Relaxed structures: P42/mnm ZnSb2O6(101) on Pna21 BeSiN2(010)

1 cell of ZnSb2O6(101) on 2 of BeSiN2(010), with [010] along [001]; the film is strained by +0.1% and −4.5% in the plane and +2.5% along its normal. The learned potential PET-MAD placed the film on the substrate, for up to three pairs of terminations. DFT then relaxed up to 6 Å on each side of the interface, with the rest of the substrate held and the rest of the film rigid, and the same atoms of each slab alone.

The interface (24 Be, 48 N, 60 O, 20 Sb, 24 Si and 10 Zn atoms), relaxed in r2SCAN+rVV10:
186
Lattice="4.6722 0 0 0 9.9389 0 0 0 51.2" pbc="T T F"
N 0.585 2.895 6.543
N 0.585 7.865 6.543
N 2.971 4.52 6.609
N 2.971 9.489 6.609
Si 2.186 3.055 6.771
Be 4.576 4.339 6.764
Si 2.186 8.024 6.771
Be 4.576 9.309 6.764
Be 0.004 2.042 7.883
N 2.92 2.042 7.931
Be 0.004 7.011 7.883
N 2.92 7.012 7.931
N 0.595 0.374 7.983
Si 2.341 0.423 7.954
N 0.595 5.344 7.983
Si 2.341 5.393 7.954
N 0.569 2.905 9.435
Si 0.003 4.543 9.425
N 2.925 4.585 9.4
N 0.569 7.874 9.435
Si 0.003 9.512 9.425
N 2.925 9.555 9.4
Be 2.33 2.905 9.456
Be 2.33 7.875 9.456
N 0.564 0.425 10.828
Be 2.338 0.41 10.841
Si 0.003 2.063 10.842
N 0.564 5.394 10.828
Be 2.338 5.38 10.841
Si 0.003 7.032 10.842
N 2.926 2.091 10.859
N 2.926 7.06 10.859
N 0.59 2.878 12.26
Si 2.339 2.907 12.277
N 2.9 4.547 12.295
Be 0.002 4.559 12.278
N 0.59 7.848 12.26
Si 2.339 7.876 12.277
Be 0.002 9.529 12.278
N 2.9 9.517 12.295
N 0.59 0.394 13.728
Si 2.339 0.422 13.711
Be 0.002 2.075 13.71
N 2.9 2.062 13.693
N 0.59 5.363 13.728
Si 2.339 5.391 13.711
Be 0.002 7.044 13.71
N 2.9 7.032 13.693
Be 2.338 2.895 15.147
Si 0.003 4.548 15.146
N 2.926 4.576 15.129
Be 2.338 7.864 15.147
Si 0.003 9.517 15.146
N 2.926 9.545 15.129
N 0.564 2.907 15.164
N 0.564 7.876 15.164
N 0.564 0.422 16.563
Be 2.338 0.41 16.579
Si 0.003 2.063 16.58
N 2.926 2.091 16.598
N 0.564 5.392 16.563
Be 2.338 5.38 16.579
Si 0.003 7.032 16.58
N 2.926 7.06 16.598
N 0.596 2.883 17.983
Si 2.344 2.91 18.023
Be 0.001 4.564 18.002
N 2.901 4.551 18.035
N 0.584 7.855 17.994
Si 2.334 7.878 18.028
Be 0.006 9.529 17.999
N 2.907 9.518 18.046
N 0.596 0.398 19.42
Be 0.022 2.089 19.409
N 0.57 5.376 19.412
Si 2.316 5.399 19.441
Be 4.658 7.047 19.437
Si 2.344 0.432 19.458
N 2.921 2.073 19.457
N 2.872 7.045 19.471
N 0.62 2.954 20.794
Si 0.007 9.527 20.834
Be 2.381 2.954 20.946
Si 0.009 4.583 20.864
N 2.922 4.598 20.885
N 0.492 7.883 20.89
N 2.929 9.57 20.917
Be 2.252 7.884 20.984
N 0.677 0.479 22.151
Si 0.138 2.103 22.183
N 0.58 5.464 22.175
Be 2.194 5.484 22.183
Be 2.328 0.56 22.275
Si 4.544 6.978 22.274
N 3.119 2.048 22.529
N 2.815 7.015 22.508
O 0.766 2.905 23.457
O 0.347 7.902 23.547
Zn 4.421 9.701 23.749
O 2.514 9.506 24.21
O 3.311 4.625 24.443
Sb 2.012 7.506 24.488
Sb 3.893 2.781 24.594
O 1.146 5.883 25.013
O 0.1 0.98 25.138
O 2.47 2.163 25.743
O 3.459 7.189 25.727
Sb 4.236 5.402 26.033
Sb 1.746 0.402 26.087
O 1.111 8.531 26.071
O 0.157 3.56 26.202
O 2.709 4.924 27.29
O 3.274 9.858 27.273
Zn 1.751 3.129 27.433
Zn 4.215 8.068 27.453
O 0.347 6.279 27.626
O 0.969 1.28 27.662
Sb 4.142 0.788 28.845
O 3.263 2.536 28.763
Sb 1.823 5.756 28.834
O 2.695 7.517 28.766
O 0.87 4.066 29.021
O 0.417 9.036 29.026
O 2.753 0.177 30.117
O 3.209 5.147 30.115
Sb 4.153 3.457 30.305
Sb 1.809 8.424 30.305
O 0.376 1.711 30.357
O 0.914 6.68 30.358
O 2.772 2.88 31.615
O 3.189 7.849 31.616
Zn 1.814 1.121 31.707
Zn 4.148 6.091 31.708
O 0.437 4.337 31.796
O 0.853 9.303 31.798
O 3.25 0.53 33.057
Sb 1.816 3.755 33.109
O 2.712 5.5 33.057
Sb 4.145 8.725 33.11
O 0.87 2.066 33.295
O 0.417 7.035 33.299
O 3.209 3.147 34.389
O 2.753 8.115 34.391
Sb 4.153 1.456 34.579
O 0.914 4.68 34.631
Sb 1.809 6.424 34.579
O 0.376 9.65 34.631
O 2.772 0.88 35.889
O 3.189 5.848 35.89
Zn 4.148 4.091 35.982
Zn 1.814 9.059 35.98
O 0.437 2.337 36.07
O 0.853 7.303 36.072
O 2.712 3.5 37.331
O 3.25 8.469 37.331
Sb 1.816 1.754 37.383
Sb 4.145 6.725 37.384
O 0.87 0.066 37.569
O 0.417 5.035 37.573
O 3.209 1.147 38.663
O 2.753 6.115 38.665
O 0.908 2.679 38.904
Sb 1.809 4.424 38.853
O 0.37 7.655 38.914
Sb 4.153 9.395 38.853
O 3.214 3.857 40.13
Zn 1.804 7.121 40.227
O 2.755 8.859 40.206
Zn 4.125 2.063 40.254
O 0.869 5.348 40.305
O 0.435 0.31 40.376
O 3.211 6.443 41.526
Sb 4.194 4.744 41.593
O 2.757 1.528 41.675
O 0.51 3.075 41.71
Sb 1.816 9.728 41.762
O 0.889 8.014 42.011
O 2.964 4.027 42.925
O 3.242 9.14 42.994
Sb 1.723 2.496 43.107
O 0.437 5.7 43.09
Sb 3.976 7.384 43.068
O 0.95 0.726 43.288
Zn 1.992 5.162 44.328
O 2.966 6.767 44.558
O 1.28 3.384 44.714

The strained slab of P42/mnm ZnSb2O6(101) alone (60 O, 20 Sb and 10 Zn atoms), relaxed in r2SCAN+rVV10:
90
Lattice="4.6722 0 0 0 9.9389 0 0 0 35.84" pbc="T T F"
O 3.616 1.872 7.059
O 0.619 8.419 7.225
Zn 4.324 0.09 7.453
O 3.269 4.511 8.486
Sb 4.051 2.749 8.666
Sb 1.63 7.81 8.705
O 2.759 9.489 8.685
O 0.89 6.064 8.785
O 0.603 1.212 8.871
O 3.213 7.17 9.739
O 2.833 2.167 10.048
Sb 4.139 5.457 9.993
O 0.41 3.721 10.086
Sb 1.847 0.503 10.188
O 0.868 8.74 10.247
O 2.756 4.941 11.377
Zn 1.78 3.179 11.51
Zn 4.12 8.069 11.537
O 3.197 9.85 11.473
O 0.867 1.39 11.647
O 0.396 6.326 11.554
O 2.681 7.532 12.844
Sb 4.143 0.826 12.931
O 3.239 2.569 12.868
Sb 1.796 5.79 12.888
O 0.858 4.106 13.098
O 0.404 9.075 13.103
O 2.741 0.216 14.194
O 3.197 5.187 14.192
O 0.363 1.751 14.434
Sb 4.141 3.496 14.382
O 0.901 6.719 14.434
Sb 1.796 8.464 14.383
O 2.76 2.919 15.692
O 3.177 7.888 15.693
Zn 1.802 1.16 15.784
Zn 4.136 6.131 15.785
O 0.425 4.377 15.873
O 0.841 9.343 15.875
O 3.238 0.57 17.134
O 2.7 5.539 17.134
Sb 1.804 3.794 17.186
Sb 4.133 8.765 17.187
O 0.858 2.106 17.372
O 0.404 7.075 17.376
O 3.197 3.187 18.466
O 2.741 8.155 18.468
Sb 4.141 1.496 18.656
O 0.901 4.719 18.708
Sb 1.796 6.464 18.656
O 0.363 9.69 18.708
O 2.76 0.919 19.966
O 3.177 5.888 19.967
O 0.425 2.377 20.147
Zn 4.136 4.13 20.059
O 0.841 7.343 20.149
Zn 1.802 9.099 20.058
O 2.7 3.539 21.408
O 3.238 8.509 21.409
Sb 1.804 1.794 21.46
Sb 4.133 6.764 21.461
O 0.858 0.105 21.646
O 0.404 5.075 21.65
O 3.197 1.187 22.74
O 2.741 6.155 22.742
Sb 1.796 4.464 22.93
Sb 4.141 9.435 22.93
O 0.895 2.718 22.981
O 0.358 7.695 22.991
O 3.201 3.896 24.207
Zn 4.112 2.102 24.331
Zn 1.792 7.161 24.304
O 2.743 8.899 24.283
O 0.856 5.388 24.382
O 0.423 0.35 24.453
O 3.198 6.482 25.604
Sb 4.182 4.784 25.67
O 2.745 1.568 25.752
O 0.498 3.115 25.787
Sb 1.804 9.767 25.839
O 0.877 8.054 26.087
O 2.951 4.067 27.002
Sb 3.964 7.424 27.145
O 3.23 9.18 27.071
Sb 1.711 2.536 27.184
O 0.424 5.739 27.167
O 0.937 0.765 27.365
Zn 1.979 5.202 28.405
O 2.954 6.807 28.635
O 1.267 3.424 28.791

The interface (24 Be, 48 N, 60 O, 20 Sb, 24 Si and 10 Zn atoms), relaxed in r2SCAN+rVV10:
186
Lattice="4.6722 0 0 0 9.9389 0 0 0 51.84" pbc="T T F"
N 2.988 2.101 6.696
N 2.988 7.07 6.696
N 0.619 0.455 6.76
N 0.619 5.425 6.76
Si 2.255 0.672 6.949
Be 4.55 1.942 6.905
Si 2.255 5.641 6.949
Be 4.55 6.911 6.905
Be 2.351 2.931 8.05
Be 2.351 7.9 8.05
N 0.571 2.904 8.141
Si 0.01 4.538 8.103
N 2.936 4.565 8.092
N 0.571 7.874 8.141
Si 0.01 9.508 8.103
N 2.936 9.535 8.092
N 0.56 0.411 9.551
Be 2.334 0.413 9.609
Si 0.004 2.058 9.575
N 2.931 2.089 9.588
N 0.56 5.381 9.551
Be 2.334 5.383 9.609
Si 0.004 7.027 9.575
N 2.931 7.059 9.588
N 0.593 2.878 10.982
Si 2.339 2.907 10.997
N 2.9 4.547 11.014
Be 0.002 4.559 10.998
N 0.593 7.847 10.982
Si 2.339 7.876 10.997
Be 0.002 9.529 10.998
N 2.9 9.517 11.014
N 0.59 0.394 12.448
Si 2.339 0.422 12.431
Be 0.002 2.075 12.43
N 2.9 2.062 12.413
N 0.59 5.363 12.448
Si 2.339 5.391 12.431
Be 0.002 7.044 12.43
N 2.9 7.032 12.413
N 2.926 4.576 13.849
N 2.926 9.545 13.849
N 0.564 2.907 13.884
Be 2.338 2.895 13.867
Si 0.003 4.548 13.866
N 0.564 7.876 13.884
Be 2.338 7.864 13.867
Si 0.003 9.517 13.866
N 0.564 0.422 15.282
Be 2.338 0.41 15.299
Si 0.003 2.063 15.3
N 2.926 2.091 15.317
N 0.564 5.392 15.282
Be 2.338 5.38 15.299
Si 0.003 7.032 15.3
N 2.926 7.06 15.317
N 0.59 2.878 16.718
Si 2.339 2.907 16.735
Be 0.002 4.559 16.736
N 0.59 7.848 16.718
Si 2.339 7.876 16.735
Be 0.002 9.529 16.736
N 2.9 4.547 16.753
N 2.9 9.517 16.753
N 2.907 7.025 18.136
N 0.593 0.407 18.188
Si 2.343 0.427 18.165
N 2.898 2.069 18.162
Be 4.667 2.069 18.189
N 0.593 5.35 18.192
Si 2.342 5.385 18.17
Be 0.003 7.039 18.166
Be 2.335 2.897 19.638
Si 4.667 4.545 19.614
N 2.928 4.555 19.564
N 0.577 7.873 19.603
Be 2.354 7.854 19.571
Si 0.005 9.513 19.59
N 2.932 9.547 19.566
N 0.554 2.9 19.721
N 0.558 0.43 21.046
Be 2.337 0.41 21.04
N 0.589 5.379 21.033
Si 0.028 7.016 21.042
N 2.959 7.024 20.971
Si 4.619 2.047 21.125
N 2.879 2.066 21.107
Be 2.369 5.357 21.079
Be 4.568 9.356 22.227
Be 4.527 4.512 22.287
Si 2.357 7.892 22.318
N 2.953 9.48 22.345
N 2.968 4.533 22.381
N 0.655 7.904 22.382
Si 2.34 3.029 22.482
N 0.571 2.912 22.658
O 2.995 7.114 23.635
O 2.804 2.124 23.833
Zn 2.229 0.273 23.931
O 0.42 0.566 24.68
Sb 4.472 2.511 24.803
O 1.2 5.521 25.002
Sb 2.022 7.26 25.215
O 3.684 4.163 25.341
O 2.749 9.091 25.469
O 1.285 2.851 26.059
O 0.423 7.919 26.079
Sb 2.13 4.577 26.435
O 3.629 1.534 26.456
Sb 4.367 9.699 26.453
O 2.896 6.404 26.706
O 1.2 0.186 27.68
O 0.667 5.119 27.724
Zn 2.12 1.964 27.821
Zn 4.437 6.949 27.877
O 2.961 3.736 28.014
O 3.559 8.771 28.01
O 0.637 2.529 29.169
Sb 4.428 4.287 29.238
O 1.22 7.522 29.164
Sb 2.099 9.27 29.249
O 3.036 1.013 29.433
O 3.489 5.982 29.429
O 1.156 4.901 30.522
O 0.7 9.872 30.524
Sb 4.428 1.624 30.712
Sb 2.1 6.592 30.712
O 3.533 3.369 30.765
O 2.995 8.337 30.764
O 1.136 2.2 32.023
O 0.719 7.169 32.022
Zn 2.095 3.958 32.115
Zn 4.433 8.928 32.114
O 3.472 0.745 32.205
O 3.056 5.711 32.203
Sb 2.092 1.323 33.517
O 0.659 4.549 33.464
Sb 4.435 6.294 33.516
O 1.197 9.518 33.465
O 3.036 3.013 33.706
O 3.489 7.982 33.702
O 0.7 1.933 34.798
O 1.156 6.901 34.796
O 2.995 0.398 35.038
Sb 4.428 3.624 34.986
O 3.533 5.369 35.038
Sb 2.1 8.592 34.986
O 1.136 4.2 36.297
O 0.719 9.169 36.296
Zn 4.433 0.989 36.387
Zn 2.095 5.958 36.389
O 3.472 2.745 36.479
O 3.056 7.712 36.477
O 1.197 1.579 37.738
O 0.659 6.549 37.738
Sb 2.092 3.324 37.791
Sb 4.435 8.294 37.79
O 3.489 0.044 37.976
O 3.036 5.013 37.98
O 0.7 3.933 39.072
O 1.156 8.902 39.07
Sb 2.1 0.653 39.26
O 2.989 2.393 39.321
Sb 4.428 5.625 39.26
O 3.527 7.37 39.31
O 1.161 6.192 40.537
O 0.702 1.19 40.613
Zn 4.423 2.927 40.634
O 3.488 4.7 40.712
Zn 2.071 7.986 40.661
O 3.055 9.738 40.783
O 1.157 3.606 41.934
Sb 2.141 5.304 42
O 3.129 6.973 42.117
O 0.704 8.52 42.082
Sb 4.435 0.321 42.169
O 3.508 2.034 42.417
O 0.911 6.021 43.332
O 1.189 0.908 43.401
Sb 1.923 2.664 43.475
O 3.056 4.349 43.497
Sb 4.342 7.552 43.514
O 3.569 9.323 43.695
Zn 4.611 4.886 44.736
O 0.913 3.281 44.965
O 3.899 6.664 45.121
